Relaxed structures from a DFT study of these cases:
- the reaction O-H* + MoO2Cl2 → O-MoO2Cl* + HCl at a full inhibitor layer of butanethiol (bound by BuSH + OH* → C4H9S* + H2O; 3.0 per nm²), less one molecule per cell, on hydroxylated monoclinic ZrO2(-111), with 4.5 bridging OH per nm²
- MoO2Cl2 adsorbed on a full inhibitor layer of butanethiol (bound by BuSH + OH* → C4H9S* + H2O; 3.0 per nm²), less one molecule per cell, on hydroxylated monoclinic ZrO2(-111), with 4.5 bridging OH per nm²
- the reaction O-H* + MoO2Cl2 → O-MoO2Cl* + HCl at a full inhibitor layer of butanethiol (bound by BuSH + OH* → C4H9S* + H2O; 3.0 per nm²) on hydroxylated monoclinic ZrO2(-111), with 4.5 bridging OH per nm²
- MoO2Cl2 adsorbed on a full inhibitor layer of butanethiol (bound by BuSH + OH* → C4H9S* + H2O; 3.0 per nm²) on hydroxylated monoclinic ZrO2(-111), with 4.5 bridging OH per nm²
- the reaction [C4H9S]* + MoO2Cl2 → Cl* + [C4H9S]MoO2Cl* at a full inhibitor layer of butanethiol (bound by BuSH + OH* → C4H9S* + H2O; 3.0 per nm²) on hydroxylated monoclinic ZrO2(-111), with 4.5 bridging OH per nm²
- the reaction [C4H9S]* + MoO2Cl2 → Cl* + [C4H9S]MoO2Cl at a full inhibitor layer of butanethiol (bound by BuSH + OH* → C4H9S* + H2O; 3.0 per nm²), less one molecule per cell, on hydroxylated monoclinic ZrO2(-111), with 4.5 bridging OH per nm²

They can include metastable forms and reference structures, such as a clean host or a free molecule. Learned potentials proposed many of the starting structures, and made any amorphous part.

A slab (C12ClH35MoO77S3Zr36), relaxed in r2SCAN+rVV10 with the first 45 atoms held:
165
Lattice="11.9703 0 0 -4.9808 11.1149 0 0 0 27.5" pbc="T T F"
H 0.136 2.003 6.001
H 6.455 5.707 6.001
H 0.808 9.414 6
H 7.439 2.711 6.131
H 1.79 6.416 6.131
H -3.862 10.115 6.135
O -0.314 2.757 6.399
O 6.005 6.461 6.4
O 0.357 10.167 6.4
O 7.946 3.331 6.665
O 2.297 7.037 6.664
O -3.355 10.739 6.665
O 10.665 0.424 7.316
O 5.014 4.129 7.315
O -0.636 7.834 7.316
O 4.149 0.677 7.63
O 8.146 0.699 7.563
Zr 9.684 2.355 7.648
O -1.501 4.382 7.631
O 2.496 4.404 7.561
Zr 4.033 6.059 7.648
O -3.155 8.109 7.562
O 4.819 8.087 7.63
Zr -1.617 9.764 7.647
Zr 3.741 2.632 8.046
Zr -1.91 6.337 8.046
Zr 4.411 10.042 8.046
Zr 6.226 0.108 8.101
Zr 0.575 3.813 8.1
Zr 6.894 7.518 8.101
O 1.751 2.014 8.175
O 8.07 5.719 8.178
O 2.42 9.424 8.178
Zr 0.501 0.4 8.405
Zr 6.821 4.106 8.405
Zr 1.17 7.811 8.405
O 5.89 2.14 8.743
O 0.24 5.845 8.743
O 6.559 9.55 8.743
O -0.659 2.231 9.026
O 5.661 5.936 9.027
O 0.01 9.641 9.027
O 8.57 3.07 9.241
O 2.919 6.775 9.241
O -2.731 10.48 9.241
O 3.803 3.02 9.991
O -1.853 6.725 9.978
O 4.473 10.439 9.983
O 6.682 0.184 10.323
O 1.039 3.899 10.317
O 7.347 7.603 10.298
O 0.249 0.326 10.546
O 6.557 4.017 10.54
O 0.92 7.722 10.549
Zr -0.097 5.732 10.833
Zr 6.226 9.448 10.84
Zr 5.553 2.028 10.861
O 4.244 0.457 11.017
O -1.411 4.172 11.008
O 4.908 7.881 11.002
Zr 6.057 6.029 11.129
Zr -0.279 2.347 11.171
Zr 0.392 9.735 11.18
Zr 8.613 3.577 11.286
Zr 2.984 7.261 11.272
Zr -2.677 10.966 11.262
O 9.745 1.738 11.443
O -1.559 9.133 11.434
O 4.103 5.436 11.455
Zr 8.426 0.167 11.572
Zr 2.8 3.848 11.594
Zr -2.894 7.554 11.569
O 1.791 1.885 11.901
O 8.082 5.586 11.887
O 2.482 9.264 11.898
O 7.302 2.002 12.093
O 1.641 5.689 12.1
O -4.002 9.409 12.082
O -1.144 6.572 12.417
O 5.213 10.311 12.434
O 4.543 2.872 12.465
O 6.107 6.614 13.118
O -0.199 2.88 13.181
O 0.48 10.254 13.179
O -2.318 11.067 13.426
O 8.953 3.666 13.452
O 3.34 7.312 13.504
O 8.095 0.064 13.673
O 2.528 3.822 13.719
O -3.217 7.489 13.673
Zr 1.509 1.806 14.041
Zr 2.22 9.188 14.045
O 0.878 7.618 14.115
O 6.542 3.884 14.25
Zr 7.761 5.553 14.15
Zr 1.983 5.812 14.246
O 0.277 0.217 14.267
Zr 7.753 2.088 14.293
Zr -1.114 7.01 14.343
Zr -3.51 9.513 14.287
Zr 5.252 10.745 14.367
Zr 4.612 3.222 14.473
Zr 5.221 7.408 14.709
O -1.467 8.976 14.745
O 6.509 8.992 14.743
O 5.803 1.485 14.755
O 9.817 1.584 14.753
Zr -1.335 3.618 14.778
O 0.127 5.262 14.815
Zr -0.622 10.994 14.763
O 3.305 1.736 15.093
O -2.347 5.506 15.105
O 4.021 9.226 15.114
O 3.938 5.315 15.269
O 6.612 6.345 15.621
O 0.404 2.661 15.703
O 1.084 9.975 15.72
H 0.894 3.106 16.409
H 1.559 10.362 16.462
S 8.735 2.915 16.657
O 4.802 3.539 16.737
S 2.436 6.943 16.709
S -2.531 10.259 16.66
H 11.616 0.297 16.778
H 7.235 4.783 17.038
H 0.255 7.732 17.143
Mo 3.699 4.819 17.182
H 1.823 1.36 17.343
O 2.255 4.003 17.516
H -2.413 5.582 17.526
H 4.665 9.852 17.457
C 1.577 0.362 17.706
C 7.923 4.211 17.66
C 0.933 7.106 17.738
H 7.06 9.115 17.714
C 0.071 0.149 17.779
H 0.508 6.104 17.835
C 8.936 5.141 18.311
H 2.415 9.342 18.311
C 6.648 9.911 18.342
H -0.36 0.951 18.391
H 7.331 3.688 18.415
H 7.561 6.781 18.44
C 5.137 9.759 18.441
H 0.716 9.767 18.537
H 2.014 0.26 18.704
H -2.156 7.755 18.849
H 4.857 8.78 18.839
H 9.604 4.569 18.966
C 1.56 9.231 18.988
Cl 4.567 5.634 19.107
C 8.264 6.262 19.099
C 1.196 7.755 19.087
H 4.702 10.525 19.089
H 7.099 9.784 19.333
H 1.986 7.207 19.61
C -2.696 7.255 19.659
H 0.287 7.645 19.688
H 7.669 5.832 19.913
H 2.142 10.901 20.248
H -1.965 6.75 20.297
H -3.18 8.03 20.256
C 1.902 9.84 20.339
H 2.767 9.341 20.784
H 1.066 9.745 21.036

A slab (C12Cl2H36MoO77S3Zr36), relaxed in r2SCAN+rVV10 with the first 45 atoms held:
167
Lattice="11.9703 0 0 -4.9808 11.1149 0 0 0 27.5" pbc="T T F"
H 0.136 2.003 6.001
H 6.455 5.707 6.001
H 0.808 9.414 6
H 7.439 2.711 6.131
H 1.79 6.416 6.131
H -3.862 10.115 6.135
O -0.314 2.757 6.399
O 6.005 6.461 6.4
O 0.357 10.167 6.4
O 7.946 3.331 6.665
O 2.297 7.037 6.664
O -3.355 10.739 6.665
O 10.665 0.424 7.316
O 5.014 4.129 7.315
O -0.636 7.834 7.316
O 4.149 0.677 7.63
O 8.146 0.699 7.563
Zr 9.684 2.355 7.648
O -1.501 4.382 7.631
O 2.496 4.404 7.561
Zr 4.033 6.059 7.648
O -3.155 8.109 7.562
O 4.819 8.087 7.63
Zr -1.617 9.764 7.647
Zr 3.741 2.632 8.046
Zr -1.91 6.337 8.046
Zr 4.411 10.042 8.046
Zr 6.226 0.108 8.101
Zr 0.575 3.813 8.1
Zr 6.894 7.518 8.101
O 1.751 2.014 8.175
O 8.07 5.719 8.178
O 2.42 9.424 8.178
Zr 0.501 0.4 8.405
Zr 6.821 4.106 8.405
Zr 1.17 7.811 8.405
O 5.89 2.14 8.743
O 0.24 5.845 8.743
O 6.559 9.55 8.743
O -0.659 2.231 9.026
O 5.661 5.936 9.027
O 0.01 9.641 9.027
O 8.57 3.07 9.241
O 2.919 6.775 9.241
O -2.731 10.48 9.241
O 3.803 3.009 9.996
O -1.845 6.73 9.968
O 4.462 10.414 9.991
O 6.684 0.189 10.33
O 1.041 3.893 10.313
O 7.334 7.605 10.309
O 0.249 0.324 10.542
O 6.555 4.014 10.543
O 0.918 7.722 10.549
Zr -0.088 5.728 10.833
Zr 6.219 9.452 10.848
Zr 5.552 2.036 10.872
O 4.248 0.464 11.03
O -1.408 4.166 11
O 4.916 7.874 11.063
Zr -0.274 2.338 11.158
Zr 6.039 6.035 11.163
Zr 0.4 9.742 11.186
Zr 8.622 3.55 11.25
Zr 2.971 7.255 11.278
Zr -2.674 10.971 11.26
O 9.739 1.729 11.405
O 4.089 5.435 11.423
O -1.552 9.141 11.429
Zr -2.881 7.573 11.54
Zr 8.427 0.157 11.592
Zr 2.797 3.849 11.594
O 8.096 5.578 11.846
O 1.803 1.877 11.894
O 2.472 9.261 11.906
O 7.304 1.996 12.112
O 1.651 5.684 12.096
O -3.998 9.417 12.076
O -1.154 6.56 12.391
O 5.22 10.333 12.446
O 4.563 2.914 12.489
O -0.2 2.835 13.155
O 6.058 6.444 13.213
O 0.469 10.268 13.191
O 8.953 3.655 13.417
O -2.331 11.065 13.434
O 3.347 7.315 13.517
O -3.214 7.461 13.624
O 8.078 0.04 13.687
O 2.518 3.819 13.712
Zr 1.499 1.783 14.035
Zr 7.872 5.461 13.998
O 0.871 7.601 14.032
Zr 2.192 9.183 14.056
O 0.27 0.181 14.295
Zr 7.725 2.073 14.303
O 6.562 3.883 14.318
Zr 2.013 5.795 14.271
Zr -1.101 7.005 14.314
Zr -3.534 9.482 14.275
Zr 5.246 10.713 14.399
Zr 4.58 3.289 14.494
O 9.796 1.567 14.708
O 0.133 5.227 14.737
O 6.483 8.905 14.672
O -1.499 8.961 14.736
O 5.776 1.51 14.756
Zr -1.314 3.599 14.752
Zr 5.126 7.36 14.798
Zr -0.643 11.015 14.768
O 3.296 1.768 15.092
O -2.322 5.485 15.081
O 4.006 9.178 15.11
O 3.933 5.37 15.292
O 6.887 6.36 15.601
O 0.377 2.635 15.676
O 1.06 10.012 15.699
H 0.895 3.205 16.277
H 7.119 6.429 16.529
S 8.859 2.94 16.647
H 1.305 9.89 16.621
H -0.308 7.653 16.703
S -2.561 10.273 16.66
H 11.029 0.687 16.822
S 1.997 7.155 16.776
H 6.317 10.03 16.848
H 1.483 1.33 17.134
O 1.975 4.233 17.095
H -0.051 5.918 17.109
Cl 5.016 3.482 17.255
H 7.289 4.642 17.265
C 0.265 6.94 17.32
Mo 3.346 5.203 17.429
Cl 4.97 7.243 17.471
C 6.129 10.916 17.469
H 8.956 5.114 17.639
H 3.992 10.509 17.585
C 1.64 0.429 17.722
C 8.23 4.298 17.689
C 4.832 10.73 18.249
C 0.341 0 18.394
H -0.178 9.415 18.39
H 2.388 0.659 18.484
H 9.569 0.521 18.807
C 0.066 7.322 18.78
H 1.456 8.959 18.894
H -0.987 7.13 19.021
H 4.918 9.897 18.95
H -4.477 10.199 18.972
H 0.084 0.783 19.118
H 7.321 2.989 19.121
C 7.998 3.85 19.123
O 3.39 5.314 19.108
C 0.391 8.78 19.082
H 0.663 6.659 19.415
H 6.482 5.329 19.483
H 8.94 3.504 19.564
C 7.395 4.968 19.968
H 8.087 5.819 19.993
C 0.055 9.164 20.516
H -1.012 9.036 20.713
H 0.309 10.205 20.718
H 0.603 8.542 21.227
H 6.358 3.694 21.375
C 7.073 4.519 21.386
H 7.97 4.175 21.906
H 6.636 5.329 21.971

A slab (C8ClH27O75S2Zr36), relaxed in r2SCAN+rVV10 with the first 45 atoms held:
149
Lattice="11.9703 0 0 -4.9808 11.1149 0 0 0 27.5" pbc="T T F"
H 0.136 2.003 6.001
H 6.455 5.707 6.001
H 0.808 9.414 6
H 7.439 2.711 6.131
H 1.79 6.416 6.131
H -3.862 10.115 6.135
O -0.314 2.757 6.399
O 6.005 6.461 6.4
O 0.357 10.167 6.4
O 7.946 3.331 6.665
O 2.297 7.037 6.664
O -3.355 10.739 6.665
O 10.665 0.424 7.316
O 5.014 4.129 7.315
O -0.636 7.834 7.316
O 4.149 0.677 7.63
O 8.146 0.699 7.563
Zr 9.684 2.355 7.648
O -1.501 4.382 7.631
O 2.496 4.404 7.561
Zr 4.033 6.059 7.648
O -3.155 8.109 7.562
O 4.819 8.087 7.63
Zr -1.617 9.764 7.647
Zr 3.741 2.632 8.046
Zr -1.91 6.337 8.046
Zr 4.411 10.042 8.046
Zr 6.226 0.108 8.101
Zr 0.575 3.813 8.1
Zr 6.894 7.518 8.101
O 1.751 2.014 8.175
O 8.07 5.719 8.178
O 2.42 9.424 8.178
Zr 0.501 0.4 8.405
Zr 6.821 4.106 8.405
Zr 1.17 7.811 8.405
O 5.89 2.14 8.743
O 0.24 5.845 8.743
O 6.559 9.55 8.743
O -0.659 2.231 9.026
O 5.661 5.936 9.027
O 0.01 9.641 9.027
O 8.57 3.07 9.241
O 2.919 6.775 9.241
O -2.731 10.48 9.241
O 3.803 2.993 9.985
O -1.853 6.703 9.991
O 4.458 10.405 9.991
O 6.683 0.187 10.32
O 1.028 3.897 10.311
O 7.346 7.602 10.325
O 0.237 0.31 10.538
O 6.558 4.017 10.545
O 0.918 7.723 10.543
Zr -0.106 5.734 10.834
Zr 5.566 2.025 10.853
Zr 6.226 9.45 10.853
O 4.251 0.464 11.049
O -1.406 4.172 11.044
O 4.921 7.873 11.06
Zr -0.284 2.326 11.167
Zr 6.045 6.035 11.189
Zr 0.395 9.743 11.176
Zr 8.612 3.551 11.265
Zr 2.983 7.272 11.264
Zr -2.679 10.955 11.262
O 9.732 1.731 11.403
O 4.074 5.433 11.42
O -1.559 9.135 11.406
Zr 2.782 3.837 11.547
Zr 8.427 0.155 11.595
Zr -2.875 7.566 11.584
O 1.784 1.849 11.871
O 8.112 5.57 11.873
O 2.453 9.269 11.901
O 7.295 1.994 12.102
O 1.644 5.699 12.096
O -3.993 9.409 12.093
O 4.556 2.924 12.445
O -1.054 6.637 12.449
O 5.219 10.341 12.442
O -0.226 2.791 13.175
O 6.068 6.424 13.216
O 0.443 10.191 13.2
O 8.928 3.647 13.443
O 3.289 7.348 13.472
O -2.333 11.058 13.451
O 2.431 3.722 13.621
O 8.068 0.046 13.684
O -3.209 7.44 13.652
Zr 1.504 1.753 14.03
Zr 7.838 5.464 14.042
Zr 2.177 9.185 14.065
Zr 2.064 5.728 14.174
O 0.265 0.161 14.324
Zr 7.709 2.056 14.328
Zr -3.557 9.455 14.308
Zr 4.539 3.305 14.398
O 6.543 3.87 14.379
Zr -1.057 6.972 14.399
Zr 5.242 10.69 14.405
O 0.981 7.545 14.536
O 5.753 1.487 14.736
O 9.804 1.555 14.741
O 6.457 8.882 14.659
Zr -1.326 3.573 14.764
O 0.172 5.158 14.78
O -1.489 8.935 14.758
Zr -0.651 11.003 14.787
Zr 5.049 7.321 14.85
O 3.938 5.273 14.966
O 3.286 1.8 15.128
O -2.306 5.467 15.099
O 3.973 9.18 15.085
O 6.847 6.384 15.648
O 0.394 2.619 15.725
O 1.073 10.066 15.747
H 0.897 3.214 16.29
H 0.954 9.472 16.495
S 8.725 2.885 16.645
H 6.853 6.249 16.599
S -2.568 10.242 16.669
H 11.005 0.616 16.836
H 6.264 9.953 16.857
H 1.414 1.267 17.149
H 6.831 4.267 17.159
Cl 4.508 7.187 17.29
H 8.367 5.086 17.51
C 6.093 10.841 17.479
C 7.82 4.142 17.607
H 3.948 10.482 17.595
C 1.6 0.37 17.736
C 4.795 10.669 18.259
C -4.672 11.021 18.402
H 2.34 0.613 18.5
H 9.556 0.453 18.838
H 4.864 9.816 18.937
H -4.497 10.092 18.955
H 0.049 0.667 19.15
H 7.141 2.806 19.143
C 7.68 3.757 19.071
H 5.979 5.037 19.394
H 8.672 3.583 19.502
H 7.512 5.771 19.803
C 6.947 4.834 19.864
C 6.745 4.45 21.323
H 6.146 3.54 21.408
H 7.702 4.261 21.816
H 6.234 5.239 21.876
